Relaxed point defects in Ba4Ti11O26 (P1)

Each is one defect in a periodic cell, named by the atoms that it adds and removes. Nearby atoms may have rearranged, and its site needn't be the most stable one. Unless it was free, the lattice is the bulk crystal's, which may come from another functional.

One interstitial H atom (Ba4HO26Ti11, net moment 1 μB), relaxed in r2SCAN with the lattice free:
42
Lattice="-1.9567 -7.5328 0.0269 5.8991 -7.5318 0.0278 3.9254 1.4205 8.9911" pbc="T T T"
Ba 3.95 -15.009 0.11
Ba 1.885 -7.558 0.061
Ti 3.905 -10.382 0.153
O 3.911 -11.981 1.204
Ti 3.811 -4.676 1.224
Ti 0.097 -4.612 1.203
H 1.931 -2.322 1.213
O 1.937 -4.729 1.312
O 3.897 -9.012 1.388
O -0.033 -8.907 1.42
O 4.018 -6.335 2.119
O -0.138 -6.329 2.158
O 5.924 -11.174 2.93
O 3.847 -3.629 2.88
Ti 3.906 -8.014 3.029
Ti 1.926 -0.4 3.041
O 5.878 -8.181 3.212
O 1.924 -8.082 3.164
Ba 5.843 -5.236 4.132
Ti 3.909 -2.331 4.148
Ti 5.856 -9.905 4.216
Ba 1.958 -5.248 4.248
O 3.918 -9.664 4.28
O 1.922 -2.032 4.326
O 3.909 -7.029 4.732
O 7.82 -6.97 4.844
O 5.896 -11.291 5.604
O 3.878 -3.767 5.569
O 5.869 -8.685 6.044
O 3.893 -1.158 5.987
Ti 7.824 -8.26 6.159
Ti 3.9 -8.168 6.213
O 5.857 -2.485 7.118
Ti 3.965 -2.918 7.193
Ti 5.768 -10.441 7.258
O 7.841 -10 7.287
O 3.877 -7.021 7.469
O 7.841 -7.405 7.727
O 7.767 -4.257 8.453
O 3.949 -4.22 8.477
O 5.948 -9.266 8.964
O 3.827 -1.713 8.962

Sb in place of one Ti atom (Ba8O52SbTi21, charge +1), loosely relaxed in r2SCAN:
82
Lattice="-5.8548 7.5999 -0.0014 -3.8882 -1.4587 -9.0258 -9.7224 -7.5892 0.0039" pbc="T T T"
Ba -13.62 -8.997 -9.02
Ba -11.695 -1.444 -9.012
Ti -13.647 -4.319 -8.917
Ti -11.671 3.287 -8.89
Ti -5.994 1.475 -7.858
Ti -11.582 -6.128 -7.792
O -13.682 -5.937 -7.849
Ti -13.765 1.433 -7.763
Ti -9.657 1.414 -7.807
O -11.735 1.67 -7.842
O -13.675 -2.963 -7.668
O -5.874 -2.969 -7.659
O -17.606 -2.709 -7.654
O -9.781 -2.718 -7.659
O -15.608 1.289 -7.687
O -7.832 1.257 -7.689
O -13.524 -0.269 -6.931
O -5.747 -0.279 -6.936
O -11.861 -7.753 -6.802
O -9.95 -0.171 -6.801
O -11.658 -5.097 -6.137
Ti -13.664 -1.915 -6.062
Ti -9.797 -1.947 -6.141
Ti -5.891 -1.875 -6.071
O -13.738 2.456 -6.133
O -9.721 2.494 -6.147
O -5.966 2.456 -6.141
Ti -7.855 5.667 -6.149
O -15.608 -2.128 -5.857
O -11.749 -2.181 -5.825
O -7.818 -2.123 -5.848
O -9.815 5.431 -5.812
Ba -11.729 0.823 -4.866
Ba -3.944 0.837 -4.915
Ti -9.806 3.733 -4.887
Ba -9.782 -6.795 -4.772
Ti -11.73 -3.879 -4.82
Ti -7.824 -3.876 -4.82
O -13.684 -3.599 -4.789
O -5.896 -3.598 -4.784
Ba -7.848 0.806 -4.799
Ti -5.906 3.706 -4.843
O -9.777 -3.484 -4.703
O -7.85 4.124 -4.699
O -13.673 -0.969 -4.347
O -5.872 -0.956 -4.341
O -9.8 -0.834 -4.112
O -2.027 -0.825 -4.097
O -7.876 -5.233 -3.458
O -9.783 2.337 -3.463
O -5.93 2.357 -3.463
O -11.696 -5.245 -3.447
O -11.732 -2.641 -3.008
O -7.847 -2.641 -3.035
O -9.801 4.927 -2.963
O -5.899 4.949 -3.024
Ti -9.799 -2.158 -2.931
Ti -13.675 -2.102 -2.856
Ti -5.957 -2.083 -2.867
Ti -7.79 5.45 -2.935
O -5.915 -3.94 -1.906
O -3.953 3.629 -1.906
Ti -11.788 -4.383 -1.782
Ti -7.809 -4.391 -1.758
Ti -5.795 3.201 -1.777
Sb -9.846 3.283 -1.773
O -7.85 3.601 -1.751
O -9.778 -3.985 -1.738
O -13.719 -0.896 -1.643
O -5.953 -0.889 -1.643
O -9.772 -1.38 -1.29
O -7.816 6.213 -1.286
O -7.761 -5.708 -0.519
O -9.854 1.829 -0.536
O -5.829 1.877 -0.523
O -2.073 1.868 -0.55
O -11.668 -3.2 -0.072
O -7.896 -3.198 -0.068
Ba -3.996 -0.101 -0.052
O -9.729 4.389 -0.102
O -5.958 4.384 -0.084
Ba -11.794 -0.091 -0.031

Sb in place of one Ti atom (Ba8O52SbTi21, charge -1), loosely relaxed in r2SCAN:
82
Lattice="-5.8548 7.5999 -0.0014 -3.8882 -1.4587 -9.0258 -9.7224 -7.5892 0.0039" pbc="T T T"
Ba -9.732 6.074 -9.007
Ti -13.622 -4.289 -8.937
Ba -7.777 -1.497 -8.942
Ba -11.762 -1.186 -8.864
Ti -11.688 3.224 -8.925
Ti -13.808 1.492 -7.878
Ti -11.625 -6.166 -7.801
O -13.651 -5.941 -7.818
Ti -5.922 1.461 -7.819
O -11.749 1.636 -7.837
O -13.657 -2.97 -7.663
O -5.857 -3.008 -7.66
O -9.778 -2.636 -7.725
O -7.769 1.234 -7.671
O -15.643 1.27 -7.709
Ti -9.579 1.496 -7.732
O -17.545 -2.738 -7.639
O -5.697 -0.345 -6.951
O -13.581 -0.274 -6.887
O -11.841 -7.793 -6.78
O -9.907 -0.15 -6.77
Ti -9.781 -1.934 -6.15
O -11.644 -5.121 -6.135
O -5.899 2.412 -6.114
O -13.775 2.456 -6.143
O -9.674 2.493 -6.113
Ti -7.836 5.613 -6.113
Ti -13.648 -1.898 -6.038
Ti -5.846 -1.938 -6.041
O -7.803 -2.154 -5.872
O -11.723 -2.189 -5.848
O -15.581 -2.141 -5.84
O -9.784 5.39 -5.8
O -5.887 -3.686 -4.853
Ba -11.735 0.842 -4.916
Ba -3.899 0.799 -4.912
Ti -11.703 -3.896 -4.818
Ti -7.807 -3.903 -4.837
O -13.64 -3.606 -4.781
Ba -15.616 0.757 -4.819
Ti -5.855 3.686 -4.808
O -9.764 -3.486 -4.717
Ba -7.854 0.851 -4.679
Ti -9.822 3.728 -4.737
O -7.787 4.046 -4.713
O -13.634 -0.98 -4.321
O -5.849 -0.964 -4.347
O -9.831 -0.868 -4.138
O -7.844 6.702 -4.105
O -11.679 -5.267 -3.453
O -7.914 -5.285 -3.477
O -9.827 2.286 -3.446
O -5.807 2.353 -3.45
O -11.711 -2.665 -3.02
O -7.844 -2.703 -3.022
O -9.651 4.798 -3.013
O -5.852 4.929 -3.024
Ti -9.807 -2.155 -2.922
Ti -7.812 5.363 -2.911
Ti -13.66 -2.138 -2.836
Sb -6.248 -1.529 -2.504
O -7.377 -0.018 -2.281
O -3.908 3.638 -1.866
Ti -7.811 -4.476 -1.774
Ti -11.78 -4.403 -1.768
O -5.939 -4.241 -1.827
Ti -9.988 3.21 -1.81
O -9.781 -3.979 -1.748
Ti -5.821 3.168 -1.733
O -7.732 3.577 -1.693
O -13.662 -0.934 -1.612
O -9.83 -1.39 -1.267
O -7.836 6.195 -1.28
O -7.868 -5.769 -0.488
O -2.014 1.839 -0.548
O -9.862 1.887 -0.492
O -5.728 1.862 -0.477
O -7.882 -3.231 -0.093
O -9.732 4.399 -0.091
O -11.638 -3.23 -0.04
Ba -11.783 -0.034 -0.004
O -5.915 4.391 -0.02

Sb in place of one Ti atom (Ba8O52SbTi21, charge +1), loosely relaxed in HSE06:
82
Lattice="-5.8548 7.5999 -0.0014 -3.8882 -1.4587 -9.0258 -9.7224 -7.5892 0.0039" pbc="T T T"
Ti -13.641 -4.326 -8.894
Ti -11.709 3.251 -8.917
Ti -6.001 1.484 -7.857
O -11.747 1.654 -7.855
Ti -11.581 -6.135 -7.772
O -13.684 -5.928 -7.832
Ti -9.654 1.435 -7.81
Ti -13.782 1.464 -7.845
O -13.666 -2.965 -7.679
O -5.884 -2.986 -7.673
O -17.593 -2.657 -7.665
O -9.797 -2.673 -7.652
O -15.611 1.293 -7.681
O -7.833 1.302 -7.676
O -13.542 -0.289 -6.936
O -5.76 -0.3 -6.944
O -11.856 -7.737 -6.776
O -9.921 -0.144 -6.779
Ti -7.861 5.669 -6.157
O -11.649 -5.101 -6.121
Ti -13.66 -1.885 -6.076
Ti -9.795 -1.925 -6.149
Ti -5.877 -1.892 -6.13
O -5.957 2.441 -6.12
O -13.714 2.454 -6.119
O -9.766 2.506 -6.131
O -7.813 -2.163 -5.859
O -15.607 -2.146 -5.86
O -11.746 -2.184 -5.814
O -9.821 5.403 -5.835
Ba -11.744 0.81 -4.875
Ba -3.948 0.824 -4.894
Ti -11.747 -3.879 -4.825
Ti -7.878 -3.896 -4.848
O -13.679 -3.617 -4.794
Ba -15.623 0.784 -4.777
Ba -7.836 0.797 -4.786
Ti -9.754 3.709 -4.847
Ti -5.881 3.701 -4.849
O -9.774 -3.477 -4.707
O -7.849 4.119 -4.717
O -5.895 -3.514 -4.644
O -13.673 -0.982 -4.353
O -5.882 -0.936 -4.372
O -9.8 -0.832 -4.08
O -2.006 -0.839 -4.085
O -9.755 2.366 -3.451
O -5.941 2.385 -3.454
O -11.695 -5.229 -3.443
O -7.882 -5.217 -3.447
O -11.732 -2.645 -3.001
O -7.851 -2.641 -3.023
O -9.788 4.959 -3.006
O -5.902 4.951 -3.022
Ti -9.822 -2.15 -2.919
Sb -5.894 -2.198 -2.914
Ti -13.684 -2.104 -2.864
Ti -7.806 5.443 -2.925
O -5.891 -3.91 -1.904
O -3.956 3.638 -1.904
Ti -11.813 -4.385 -1.782
Ti -9.785 3.179 -1.772
Ti -5.812 3.213 -1.772
Ti -7.853 -4.414 -1.743
O -9.771 -3.983 -1.736
O -13.707 -0.911 -1.662
O -7.86 3.614 -1.744
O -5.92 -0.857 -1.634
O -9.78 -1.389 -1.287
O -7.828 6.205 -1.29
O -9.869 1.865 -0.555
O -7.763 -5.709 -0.514
O -5.823 1.907 -0.514
O -2.081 1.885 -0.546
O -11.657 -3.214 -0.059
O -7.906 -3.223 -0.056
Ba -4.025 -0.102 -0.087
O -9.722 4.359 -0.065
O -5.976 4.382 -0.072
Ba -9.722 -7.568 -0.028
Ba -11.8 -0.093 -0.05
Ba -7.773 0.008 -0.042

Sb in place of one Ti atom (Ba8O52SbTi21, charge -1), loosely relaxed in HSE06:
82
Lattice="-5.8548 7.5999 -0.0014 -3.8882 -1.4587 -9.0258 -9.7224 -7.5892 0.0039" pbc="T T T"
Ba -7.766 -1.495 -8.953
Ti -13.62 -4.294 -8.927
Ba -11.761 -1.173 -8.886
Ti -11.683 3.212 -8.921
Ti -13.812 1.487 -7.879
Ti -11.616 -6.171 -7.787
O -13.652 -5.933 -7.808
Ti -5.923 1.46 -7.814
O -11.751 1.642 -7.832
O -13.661 -2.963 -7.677
O -5.86 -3.002 -7.682
O -9.772 -2.591 -7.727
O -15.642 1.277 -7.705
O -7.763 1.252 -7.664
Ti -9.563 1.491 -7.717
O -17.546 -2.68 -7.638
O -5.703 -0.356 -6.959
O -13.581 -0.285 -6.892
O -11.836 -7.777 -6.759
O -9.901 -0.14 -6.756
Ti -9.782 -1.932 -6.16
O -11.64 -5.121 -6.118
Ti -5.847 -1.939 -6.061
O -13.778 2.443 -6.125
O -5.898 2.402 -6.098
O -9.67 2.491 -6.103
Ti -7.832 5.62 -6.111
Ti -13.653 -1.897 -6.047
O -11.727 -2.198 -5.855
O -7.802 -2.169 -5.874
O -15.579 -2.153 -5.836
O -9.788 5.387 -5.804
O -5.888 -3.688 -4.876
Ba -11.728 0.831 -4.927
Ba -3.9 0.795 -4.917
Ti -11.706 -3.895 -4.822
Ti -7.807 -3.914 -4.846
O -13.64 -3.607 -4.794
Ba -15.619 0.755 -4.802
Ti -5.852 3.675 -4.811
O -9.766 -3.478 -4.728
Ti -9.824 3.726 -4.745
O -7.782 4.055 -4.724
Ba -7.867 0.86 -4.646
O -5.861 -0.963 -4.369
O -13.635 -0.99 -4.331
O -9.844 -0.881 -4.124
O -7.842 6.699 -4.084
O -7.913 -5.265 -3.468
O -11.681 -5.25 -3.448
O -9.843 2.301 -3.447
O -5.802 2.37 -3.442
O -11.715 -2.668 -3.017
O -7.851 -2.706 -3.019
O -9.635 4.781 -3.018
O -5.849 4.926 -3.021
Ti -9.815 -2.16 -2.92
Ti -7.808 5.359 -2.91
Ti -13.66 -2.138 -2.844
Sb -6.262 -1.538 -2.538
O -7.376 -0.03 -2.289
O -3.902 3.647 -1.866
Ti -7.802 -4.474 -1.764
Ti -11.78 -4.399 -1.768
O -5.937 -4.256 -1.819
Ti -9.996 3.211 -1.814
O -9.782 -3.975 -1.739
Ti -5.813 3.171 -1.728
O -7.722 3.576 -1.687
O -13.668 -0.939 -1.638
O -9.845 -1.408 -1.271
O -7.834 6.179 -1.284
O -7.865 -5.76 -0.481
O -9.863 1.897 -0.49
O -5.714 1.877 -0.477
O -2.025 1.855 -0.548
O -7.893 -3.246 -0.078
O -9.722 4.382 -0.079
O -11.63 -3.245 -0.026
Ba -11.777 -0.046 -0.024
O -5.922 4.376 -0.004
Ba -5.85 7.528 -0.003

Sb in place of one Ti atom (Ba8O52SbTi21, atomic moments summing to 0.9 μB), loosely relaxed in HSE06:
82
Lattice="-5.8548 7.5999 -0.0014 -3.8882 -1.4587 -9.0258 -9.7224 -7.5892 0.0039" pbc="T T T"
Ti -13.642 -4.33 -8.902
Ti -11.699 3.248 -8.916
Ti -6.005 1.475 -7.855
O -11.729 1.644 -7.871
Ti -11.579 -6.124 -7.798
O -13.689 -5.93 -7.837
Ti -9.668 1.418 -7.798
Ti -13.783 1.479 -7.803
O -13.688 -2.972 -7.682
O -5.878 -2.996 -7.653
O -17.574 -2.645 -7.674
O -15.617 1.284 -7.712
O -7.834 1.273 -7.668
O -9.799 -2.698 -7.633
O -13.552 -0.306 -6.962
O -5.721 -0.29 -6.942
O -11.852 -7.728 -6.768
O -9.956 -0.147 -6.784
Ti -7.853 5.685 -6.162
O -11.651 -5.092 -6.126
Ti -13.67 -1.882 -6.081
Ti -9.79 -1.937 -6.131
Ti -5.881 -1.885 -6.117
O -13.706 2.366 -6.132
O -5.965 2.443 -6.12
O -9.759 2.511 -6.137
O -15.611 -2.141 -5.853
O -7.809 -2.033 -5.904
O -11.774 -2.164 -5.827
O -9.792 5.425 -5.838
Ti -7.862 -3.852 -4.894
Ba -11.747 0.819 -4.858
Ba -3.934 0.833 -4.918
Ti -9.747 3.724 -4.853
Ba -9.772 -6.786 -4.771
Ti -11.737 -3.864 -4.837
O -13.694 -3.605 -4.789
Ba -7.842 0.79 -4.802
Ti -5.883 3.705 -4.846
O -9.837 -3.445 -4.705
O -7.841 4.135 -4.709
O -5.837 -3.473 -4.645
O -13.686 -0.97 -4.352
O -5.866 -0.917 -4.354
O -9.801 -0.828 -4.073
O -1.997 -0.821 -4.069
O -9.738 2.376 -3.457
O -5.944 2.384 -3.452
O -7.879 -5.322 -3.386
O -11.713 -5.225 -3.444
O -7.849 -2.676 -3.052
O -11.747 -2.631 -2.992
O -9.77 4.972 -2.991
O -5.902 4.954 -3.018
Ti -9.83 -2.162 -2.927
Sb -5.884 -2.203 -2.911
Ti -13.691 -2.094 -2.864
Ti -7.803 5.454 -2.92
O -5.88 -3.922 -1.909
O -3.962 3.642 -1.903
Ti -7.857 -4.464 -1.805
Ti -11.816 -4.387 -1.784
Ti -9.783 3.171 -1.763
Ti -5.813 3.213 -1.766
O -9.786 -3.986 -1.744
O -13.715 -0.908 -1.653
O -7.847 3.621 -1.737
O -5.93 -0.882 -1.615
O -9.776 -1.394 -1.295
O -7.82 6.213 -1.277
O -9.852 1.849 -0.577
O -2.089 1.876 -0.552
O -7.78 -5.714 -0.497
O -5.82 1.896 -0.517
O -11.667 -3.223 -0.06
Ba -11.787 -0.075 -0.059
Ba -4.019 -0.116 -0.054
O -9.711 4.357 -0.059
O -5.966 4.379 -0.069
Ba -9.726 -7.562 -0.003
O -7.915 -3.214 -0.044
Ba -7.786 -0.006 -0.011
